Relaxed structures from a DFT study of BuNH2 adsorbed on bare monoclinic WO3(001)

They can include metastable forms and reference structures, such as a clean host or a free molecule. Learned potentials proposed many of the starting structures, and made any amorphous part.

A slab (C4H11NO96W32), relaxed in r2SCAN+rVV10 with the first 64 atoms held:
144
Lattice="10.4162 0 0 -0.0416 10.4161 0 0 0 37" pbc="T T F"
O 4.424 1.112 5
O 9.318 1.441 5.007
O 9.612 6.32 5
O 4.089 6.649 5.007
W 4.149 1.048 6.661
W 9.277 1.123 6.662
O 8.126 4.812 6.746
O 2.88 4.854 6.699
W 4.048 6.331 6.662
W 9.336 6.256 6.661
O 2.897 10.02 6.746
O 8.067 10.062 6.699
O 2.665 2.281 6.782
O 5.561 5.127 6.781
O 7.852 7.489 6.782
O 0.332 10.335 6.781
O 7.856 2.3 7.171
O 0.109 2.528 7.24
O 5.28 2.561 7.194
O 0.368 5.108 7.168
O 2.628 7.508 7.171
O 5.297 7.737 7.24
O 0.051 7.769 7.194
O 5.555 10.316 7.168
W 1.564 3.659 7.407
W 6.673 3.763 7.408
W 6.751 8.867 7.407
W 1.444 8.971 7.408
O 9.296 0.739 8.964
O 3.805 1.02 8.976
O 4.067 5.947 8.964
O 8.992 6.228 8.976
O 1.916 3.687 9.095
O 6.723 4.072 9.104
O 7.103 8.895 9.095
O 1.494 9.28 9.104
W 4.215 0.994 10.665
W 9.344 1.102 10.664
O 0.459 2.131 10.727
O 5.624 2.179 10.667
O 8.207 2.538 10.728
O 0.05 4.708 10.725
W 9.402 6.202 10.665
W 4.115 6.31 10.664
O 5.646 7.339 10.727
O 0.395 7.387 10.667
O 2.978 7.746 10.728
O 5.237 9.916 10.725
O 3.039 2.491 11.233
O 5.211 4.751 11.222
O 2.626 5.152 11.223
O 8.226 7.699 11.233
O -0.018 9.959 11.222
O 7.813 10.36 11.223
W 1.601 3.622 11.293
W 6.707 3.693 11.293
O 7.883 5.107 11.284
W 6.788 8.83 11.293
W 1.478 8.902 11.293
O 2.654 10.315 11.284
O 4.554 1.029 12.857
O 9.432 1.367 12.868
O 9.741 6.237 12.857
O 4.203 6.575 12.868
O 6.742 3.245 12.975
O 1.2 3.588 12.988
O 1.512 8.452 12.975
O 6.384 8.799 12.987
W 9.473 0.909 14.546
O 3.06 4.718 14.545
W 4.244 6.117 14.546
W 9.332 6.196 14.545
O 8.255 9.922 14.545
W 4.151 0.985 14.565
O 2.729 2.135 14.622
O 8.325 4.664 14.589
O 5.746 5.076 14.602
O 7.903 7.337 14.582
O 3.095 9.875 14.611
O 0.518 10.284 14.601
O 7.979 2.078 15.121
O 5.31 2.49 15.129
O 0.476 5.122 15.116
O 2.745 7.285 15.122
O 0.065 7.694 15.118
O 5.681 10.325 15.12
O 0.14 2.433 15.182
W 6.834 3.503 15.168
W 1.535 3.624 15.174
O 5.322 7.642 15.183
W 1.597 8.708 15.166
W 6.727 8.823 15.168
O 9.47 0.516 16.723
O 4.239 5.71 16.718
O 8.967 6.145 16.721
O 3.865 0.931 16.764
O 1.944 3.628 16.866
O 6.913 3.911 16.863
O 7.175 8.781 16.853
O 1.635 9.089 16.863
W 9.491 0.881 18.409
W 4.256 6.089 18.4
W 9.305 6.236 18.41
W 4.155 1.044 18.495
O 5.369 2.443 18.518
O 5.623 10.225 18.539
O 8.014 2.073 18.623
O 0.159 2.365 18.579
O 0.377 5.053 18.637
O 2.772 7.262 18.603
O 0.094 7.612 18.578
O 5.352 7.559 18.558
O 2.743 2.131 18.997
O 3.068 9.912 19.047
O 0.403 10.217 19.048
W 6.883 3.524 19.113
W 1.547 3.656 19.134
O 8.312 4.742 19.118
O 3.05 4.786 19.142
O 5.632 5.013 19.05
O 7.946 7.304 19.068
W 1.653 8.716 19.117
W 6.742 8.858 19.113
O 8.248 9.988 19.135
N 4.671 0.994 20.774
O 6.758 3.168 20.772
O 1.222 3.597 20.794
O 1.567 8.398 20.779
O 6.353 8.854 20.767
H 5.593 1.423 20.85
H 4.811 0.015 21.024
H 1.92 0.965 21.037
H 3.636 2.663 21.511
C 3.805 1.626 21.807
C 2.493 0.887 21.964
H 2.647 10.236 22.115
H 10.141 1.19 22.164
H 4.347 1.641 22.758
C 0.236 0.854 23.072
C 1.651 1.416 23.118
H 1.611 2.507 23.071
H 0.203 10.178 23.063
H 10.057 1.183 23.925
H 2.128 1.157 24.069

A slab (C4H11NO96W32), relaxed in r2SCAN+rVV10 with the first 64 atoms held:
144
Lattice="10.4162 0 0 -0.0416 10.4161 0 0 0 37" pbc="T T F"
O 4.424 1.112 5
O 9.318 1.441 5.007
O 9.612 6.32 5
O 4.089 6.649 5.007
W 4.149 1.048 6.661
W 9.277 1.123 6.662
O 8.126 4.812 6.746
O 2.88 4.854 6.699
W 4.048 6.331 6.662
W 9.336 6.256 6.661
O 2.897 10.02 6.746
O 8.067 10.062 6.699
O 2.665 2.281 6.782
O 5.561 5.127 6.781
O 7.852 7.489 6.782
O 0.332 10.335 6.781
O 7.856 2.3 7.171
O 0.109 2.528 7.24
O 5.28 2.561 7.194
O 0.368 5.108 7.168
O 2.628 7.508 7.171
O 5.297 7.737 7.24
O 0.051 7.769 7.194
O 5.555 10.316 7.168
W 1.564 3.659 7.407
W 6.673 3.763 7.408
W 6.751 8.867 7.407
W 1.444 8.971 7.408
O 9.296 0.739 8.964
O 3.805 1.02 8.976
O 4.067 5.947 8.964
O 8.992 6.228 8.976
O 1.916 3.687 9.095
O 6.723 4.072 9.104
O 7.103 8.895 9.095
O 1.494 9.28 9.104
W 4.215 0.994 10.665
W 9.344 1.102 10.664
O 0.459 2.131 10.727
O 5.624 2.179 10.667
O 8.207 2.538 10.728
O 0.05 4.708 10.725
W 9.402 6.202 10.665
W 4.115 6.31 10.664
O 5.646 7.339 10.727
O 0.395 7.387 10.667
O 2.978 7.746 10.728
O 5.237 9.916 10.725
O 3.039 2.491 11.233
O 5.211 4.751 11.222
O 2.626 5.152 11.223
O 8.226 7.699 11.233
O -0.018 9.959 11.222
O 7.813 10.36 11.223
W 1.601 3.622 11.293
W 6.707 3.693 11.293
O 7.883 5.107 11.284
W 6.788 8.83 11.293
W 1.478 8.902 11.293
O 2.654 10.315 11.284
O 4.554 1.029 12.857
O 9.432 1.367 12.868
O 9.741 6.237 12.857
O 4.203 6.575 12.868
O 6.735 3.25 12.976
O 1.197 3.594 12.987
O 1.508 8.458 12.976
O 6.388 8.803 12.988
W 9.466 0.918 14.546
W 4.142 0.993 14.547
W 9.326 6.197 14.546
O 8.252 9.924 14.541
O 2.717 2.138 14.596
O 3.056 4.725 14.559
O 8.318 4.667 14.599
O 5.74 5.083 14.629
W 4.237 6.128 14.566
O 7.904 7.341 14.602
O 3.09 9.884 14.606
O 0.514 10.293 14.598
O 7.964 2.074 15.109
O 5.291 2.495 15.127
O 0.476 5.127 15.123
O 2.737 7.306 15.118
O 0.06 7.699 15.122
O 5.671 10.343 15.116
O 0.125 2.442 15.174
W 6.822 3.505 15.174
W 1.53 3.627 15.17
O 5.325 7.661 15.18
W 1.584 8.72 15.167
W 6.723 8.843 15.17
O 9.468 0.518 16.727
O 3.817 0.939 16.73
O 4.224 5.792 16.745
O 8.993 6.132 16.728
O 1.939 3.579 16.86
O 6.911 3.868 16.874
O 7.164 8.842 16.858
O 1.621 9.128 16.863
W 9.536 0.827 18.423
W 4.186 0.979 18.413
W 9.372 6.176 18.41
W 4.324 6.071 18.48
O 0.425 7.278 18.54
O 5.727 7.278 18.524
O 3.092 7.586 18.518
O 0.497 2.03 18.638
O 5.67 2.063 18.567
O 5.332 9.919 18.647
O 8.351 2.31 18.661
O 0.124 4.696 18.653
O 3.112 2.36 19.047
O 5.4 4.649 18.981
O 2.776 5.025 19.011
O 8.297 7.561 19.045
W 6.936 3.471 19.141
W 1.603 3.593 19.14
W 1.711 8.684 19.094
W 6.796 8.796 19.121
O 0.144 9.873 19.064
O 2.823 10.204 19.137
O 8.001 10.238 19.112
O 8.055 4.98 19.153
O 1.71 8.281 20.747
O 6.85 3.154 20.801
O 1.354 3.538 20.815
N 4.235 6.511 20.754
O 6.457 8.654 20.781
H 3.287 6.84 20.942
H 4.842 7.305 20.968
H 4.014 4.524 21.377
H 5.618 5.204 21.613
C 4.554 5.416 21.706
H 2.284 6.712 22.77
H 2.189 4.986 23.061
C 4.192 5.756 23.142
C 2.692 5.903 23.384
H 4.713 6.674 23.442
H 4.584 4.958 23.782
C 2.372 6.188 24.845
H 1.298 6.29 25.005
H 2.847 7.114 25.176
H 2.731 5.383 25.49

A slab (C4H11NO96W32), relaxed in r2SCAN+rVV10 with the first 64 atoms held:
144
Lattice="10.4162 0 0 -0.0416 10.4161 0 0 0 37" pbc="T T F"
O 4.424 1.112 5
O 9.318 1.441 5.007
O 9.612 6.32 5
O 4.089 6.649 5.007
W 4.149 1.048 6.661
W 9.277 1.123 6.662
O 8.126 4.812 6.746
O 2.88 4.854 6.699
W 4.048 6.331 6.662
W 9.336 6.256 6.661
O 2.897 10.02 6.746
O 8.067 10.062 6.699
O 2.665 2.281 6.782
O 5.561 5.127 6.781
O 7.852 7.489 6.782
O 0.332 10.335 6.781
O 7.856 2.3 7.171
O 0.109 2.528 7.24
O 5.28 2.561 7.194
O 0.368 5.108 7.168
O 2.628 7.508 7.171
O 5.297 7.737 7.24
O 0.051 7.769 7.194
O 5.555 10.316 7.168
W 1.564 3.659 7.407
W 6.673 3.763 7.408
W 6.751 8.867 7.407
W 1.444 8.971 7.408
O 9.296 0.739 8.964
O 3.805 1.02 8.976
O 4.067 5.947 8.964
O 8.992 6.228 8.976
O 1.916 3.687 9.095
O 6.723 4.072 9.104
O 7.103 8.895 9.095
O 1.494 9.28 9.104
W 4.215 0.994 10.665
W 9.344 1.102 10.664
O 0.459 2.131 10.727
O 5.624 2.179 10.667
O 8.207 2.538 10.728
O 0.05 4.708 10.725
W 9.402 6.202 10.665
W 4.115 6.31 10.664
O 5.646 7.339 10.727
O 0.395 7.387 10.667
O 2.978 7.746 10.728
O 5.237 9.916 10.725
O 3.039 2.491 11.233
O 5.211 4.751 11.222
O 2.626 5.152 11.223
O 8.226 7.699 11.233
O -0.018 9.959 11.222
O 7.813 10.36 11.223
W 1.601 3.622 11.293
W 6.707 3.693 11.293
O 7.883 5.107 11.284
W 6.788 8.83 11.293
W 1.478 8.902 11.293
O 2.654 10.315 11.284
O 4.554 1.029 12.857
O 9.432 1.367 12.868
O 9.741 6.237 12.857
O 4.203 6.575 12.868
O 6.736 3.249 12.976
O 1.197 3.595 12.987
O 1.508 8.458 12.977
O 6.388 8.804 12.988
W 9.467 0.919 14.546
W 4.142 0.995 14.547
W 9.326 6.198 14.546
O 8.253 9.925 14.543
O 2.716 2.139 14.596
O 3.056 4.726 14.56
O 8.319 4.667 14.6
O 5.741 5.083 14.628
W 4.238 6.128 14.565
O 7.904 7.342 14.601
O 3.09 9.885 14.608
O 0.514 10.293 14.598
O 7.964 2.074 15.11
O 5.291 2.496 15.126
O 0.476 5.128 15.124
O 2.737 7.306 15.119
O 0.061 7.7 15.121
O 5.67 10.344 15.116
O 0.124 2.443 15.172
W 6.823 3.505 15.175
W 1.53 3.628 15.17
O 5.326 7.662 15.179
W 1.585 8.72 15.167
W 6.723 8.844 15.17
O 9.472 0.52 16.73
O 3.818 0.943 16.732
O 4.229 5.792 16.741
O 8.992 6.136 16.727
O 1.936 3.576 16.86
O 6.911 3.866 16.875
O 7.163 8.842 16.858
O 1.62 9.129 16.863
W 9.537 0.824 18.428
W 4.183 0.983 18.416
W 9.37 6.181 18.409
W 4.326 6.068 18.477
O 0.427 7.277 18.538
O 5.729 7.278 18.524
O 3.097 7.589 18.512
O 0.497 2.031 18.65
O 5.67 2.063 18.573
O 8.352 2.31 18.667
O 0.122 4.697 18.655
O 5.332 9.921 18.651
O 3.112 2.364 19.047
O 5.401 4.649 18.982
O 2.774 5.029 18.998
O 8.299 7.565 19.043
W 6.938 3.471 19.144
W 1.599 3.597 19.139
W 1.716 8.681 19.093
W 6.792 8.798 19.121
O 0.146 9.871 19.066
O 2.823 10.206 19.138
O 8.001 10.238 19.113
O 8.055 4.983 19.15
O 1.719 8.27 20.745
O 6.853 3.161 20.806
O 1.364 3.553 20.817
N 4.235 6.501 20.752
O 6.458 8.651 20.782
H 3.312 6.9 20.932
H 4.896 7.244 20.985
H 3.876 4.515 21.315
H 5.497 5.097 21.658
C 4.442 5.37 21.691
C 4.01 5.701 23.107
H 2.958 6.011 23.101
H 4.588 6.556 23.479
H 3.601 3.669 23.658
H 5.232 4.192 24.03
C 4.184 4.511 24.044
C 3.756 4.826 25.47
H 2.705 5.119 25.506
H 4.344 5.648 25.883
H 3.884 3.963 26.124

A slab (C4H11NO96W32), relaxed in r2SCAN+rVV10 with the first 64 atoms held:
144
Lattice="10.4162 0 0 -0.0416 10.4161 0 0 0 37" pbc="T T F"
O 4.424 1.112 5
O 9.318 1.441 5.007
O 9.612 6.32 5
O 4.089 6.649 5.007
W 4.149 1.048 6.661
W 9.277 1.123 6.662
O 8.126 4.812 6.746
O 2.88 4.854 6.699
W 4.048 6.331 6.662
W 9.336 6.256 6.661
O 2.897 10.02 6.746
O 8.067 10.062 6.699
O 2.665 2.281 6.782
O 5.561 5.127 6.781
O 7.852 7.489 6.782
O 0.332 10.335 6.781
O 7.856 2.3 7.171
O 0.109 2.528 7.24
O 5.28 2.561 7.194
O 0.368 5.108 7.168
O 2.628 7.508 7.171
O 5.297 7.737 7.24
O 0.051 7.769 7.194
O 5.555 10.316 7.168
W 1.564 3.659 7.407
W 6.673 3.763 7.408
W 6.751 8.867 7.407
W 1.444 8.971 7.408
O 9.296 0.739 8.964
O 3.805 1.02 8.976
O 4.067 5.947 8.964
O 8.992 6.228 8.976
O 1.916 3.687 9.095
O 6.723 4.072 9.104
O 7.103 8.895 9.095
O 1.494 9.28 9.104
W 4.215 0.994 10.665
W 9.344 1.102 10.664
O 0.459 2.131 10.727
O 5.624 2.179 10.667
O 8.207 2.538 10.728
O 0.05 4.708 10.725
W 9.402 6.202 10.665
W 4.115 6.31 10.664
O 5.646 7.339 10.727
O 0.395 7.387 10.667
O 2.978 7.746 10.728
O 5.237 9.916 10.725
O 3.039 2.491 11.233
O 5.211 4.751 11.222
O 2.626 5.152 11.223
O 8.226 7.699 11.233
O -0.018 9.959 11.222
O 7.813 10.36 11.223
W 1.601 3.622 11.293
W 6.707 3.693 11.293
O 7.883 5.107 11.284
W 6.788 8.83 11.293
W 1.478 8.902 11.293
O 2.654 10.315 11.284
O 4.554 1.029 12.857
O 9.432 1.367 12.868
O 9.741 6.237 12.857
O 4.203 6.575 12.868
O 6.737 3.249 12.976
O 1.202 3.596 12.988
O 1.507 8.458 12.976
O 6.384 8.803 12.987
W 4.14 0.989 14.547
O 3.067 4.717 14.543
W 4.239 6.127 14.546
W 9.33 6.202 14.547
W 9.467 0.92 14.566
O 2.717 2.134 14.603
O 8.319 4.676 14.606
O 5.744 5.085 14.597
O 7.904 7.346 14.597
O 3.09 9.875 14.599
O 8.244 9.933 14.56
O 0.513 10.291 14.628
O 7.966 2.098 15.119
O 5.29 2.491 15.122
O 0.484 5.135 15.116
O 2.736 7.282 15.11
O 0.063 7.704 15.127
O 5.664 10.336 15.123
O 0.139 2.454 15.179
W 6.814 3.513 15.167
W 1.537 3.636 15.17
O 5.312 7.651 15.172
W 1.594 8.713 15.174
W 6.718 8.835 15.171
O 9.457 0.584 16.742
O 3.807 0.924 16.728
O 4.245 5.728 16.73
O 9.005 6.148 16.731
O 1.978 3.635 16.858
O 6.851 3.922 16.863
O 7.125 8.786 16.861
O 1.683 9.076 16.874
W 4.187 0.971 18.41
W 4.309 6.035 18.426
W 9.374 6.188 18.415
W 9.556 0.863 18.477
O 0.543 2.071 18.522
O 5.657 2.071 18.537
O 8.325 2.38 18.512
O 0.147 4.712 18.649
O 0.441 7.272 18.567
O 5.685 7.24 18.65
O 3.122 7.519 18.661
O 5.313 9.905 18.658
O 3.113 2.355 19.044
O 8.301 7.57 19.048
O 0.173 9.858 18.98
O 7.965 10.236 19.004
W 6.944 3.475 19.095
W 1.609 3.589 19.12
O 5.376 4.664 19.066
O 2.816 5.03 19.113
O 8.054 4.996 19.14
W 1.709 8.68 19.139
W 6.792 8.804 19.143
O 2.827 10.189 19.151
N 9.466 1.304 20.749
O 6.945 3.063 20.745
O 1.271 3.444 20.781
O 1.623 8.363 20.801
O 6.554 8.759 20.819
H 8.528 1.659 20.94
H 10.093 2.082 20.966
H 9.154 9.735 21.366
H 0.353 10.38 21.617
C 9.75 0.2 21.699
C 9.369 0.556 23.125
H 8.312 0.845 23.143
H 1.007 9.008 23.311
H 9.944 1.434 23.444
H 8.965 8.959 23.781
C 9.559 9.821 24.102
C 0.607 9.421 24.239
H 1.222 10.281 24.515
H 0.733 8.662 25.013
H 9.167 10.115 25.079
